Relaxed structures from a DFT study of In on Sn's site in SnO (P4/nmm)

They can include metastable forms, forms that only their symmetry keeps from distorting, and reference structures, such as a clean host or a free molecule. Many lattices were held, and may come from another functional. Learned potentials proposed many of the starting structures, and made any amorphous part.

A supercell with the defect (1 In, 60 O and 59 Sn atoms, charge -1), relaxed in r2SCAN:
120
Lattice="-3.8079 -7.6159 9.8774 7.6159 3.8079 9.8774 -7.6159 11.4238 0" pbc="T T T"
Sn -6.681 8.584 1.146
Sn -2.849 4.734 1.155
Sn -0.949 -0.952 3.776
Sn -4.764 2.856 3.775
Sn -0.95 2.854 3.773
Sn -4.761 6.666 3.776
Sn -0.957 6.667 3.778
Sn -4.754 10.481 3.777
O -0.948 -2.85 4.933
O -2.855 -0.95 4.927
O -0.952 0.949 4.932
O -4.761 0.951 4.928
O 2.848 0.958 4.928
O -2.857 2.853 4.929
O 0.948 2.858 4.937
O -4.759 4.759 4.934
O -0.956 4.759 4.927
O -6.661 6.668 4.932
O -2.855 6.662 4.937
O -4.758 8.567 4.931
O -0.961 8.572 4.928
O -6.661 10.472 4.931
O -2.858 10.473 4.939
Sn -2.853 -2.858 6.086
Sn -2.857 0.949 6.081
Sn 0.957 0.953 6.087
Sn -6.667 4.762 6.087
Sn -2.856 4.758 6.084
Sn 0.949 4.765 6.088
Sn -6.66 8.57 6.086
Sn -2.859 8.574 6.089
Sn -2.855 12.389 6.12
In -0.948 14.279 8.555
Sn -4.753 -0.975 8.73
Sn -0.949 -0.957 8.73
Sn -8.576 2.847 8.739
Sn -4.767 2.853 8.731
Sn -0.945 2.856 8.731
Sn 2.866 2.865 8.738
Sn -8.56 6.659 8.718
Sn -4.759 6.668 8.73
Sn -0.958 6.685 8.73
Sn 2.849 6.672 8.724
Sn -4.763 10.477 8.717
Sn -0.96 10.505 8.736
O -2.82 -4.76 9.869
O -4.743 -2.884 9.884
O -0.942 -2.853 9.882
O -6.64 -0.981 9.886
O -2.855 -0.96 9.888
O 0.948 -0.959 9.883
O -8.537 0.917 9.869
O -4.758 0.945 9.872
O -0.951 0.949 9.884
O 2.836 0.939 9.861
O -10.397 2.847 9.918
O -6.662 2.851 9.895
O -2.855 2.854 9.88
O 0.951 2.859 9.895
O 4.691 2.865 9.913
O -8.542 4.774 9.861
O -4.759 4.76 9.882
O -0.953 4.763 9.873
O 2.828 4.792 9.871
O 6.674 4.812 9.927
O -6.654 6.671 9.883
O -2.855 6.669 9.889
O 0.928 6.689 9.885
O 4.745 6.667 9.856
O -4.763 8.565 9.879
O -0.966 8.593 9.883
O 2.857 8.565 9.896
O -2.886 10.472 9.871
O 0.969 10.465 9.856
O -0.956 12.324 9.925
Sn -2.863 -6.693 11.025
Sn -2.845 -2.88 11.034
Sn 0.956 -2.856 11.037
Sn -6.663 0.934 11.032
Sn -2.857 0.947 11.033
Sn 0.964 0.948 11.034
Sn 4.773 0.982 11.024
Sn 4.781 4.742 11.022
Sn -6.67 4.762 11.033
Sn -2.853 4.761 11.033
Sn 0.954 4.774 11.032
Sn -2.863 8.589 11.034
Sn 0.946 8.589 11.032
Sn 2.854 2.853 13.65
Sn -0.952 -4.754 13.661
Sn -0.953 -0.953 13.662
Sn 2.862 -0.956 13.661
Sn -4.767 2.867 13.665
Sn -0.956 2.856 13.661
Sn -4.759 6.668 13.691
Sn -0.954 6.664 13.663
Sn -0.956 10.471 13.654
O 0.946 -4.752 14.832
O 2.862 -2.852 14.839
O -0.967 -2.848 14.812
O -2.866 -0.945 14.812
O 0.953 -0.947 14.803
O 4.764 -0.945 14.812
O -0.955 0.951 14.819
O 2.861 0.951 14.807
O 0.953 2.848 14.812
O -2.86 2.852 14.804
O -4.762 4.761 14.838
O -0.941 4.754 14.806
O -2.846 6.662 14.835
O 0.952 6.663 14.816
O -0.942 8.569 14.805
Sn 0.958 -2.857 15.995
Sn 0.955 0.945 15.966
Sn -2.861 0.959 15.966
Sn -2.86 4.764 15.995
Sn 0.951 4.754 15.965
Sn -2.854 8.562 15.997
Sn 2.869 -0.987 18.613
Sn -0.943 2.845 18.6
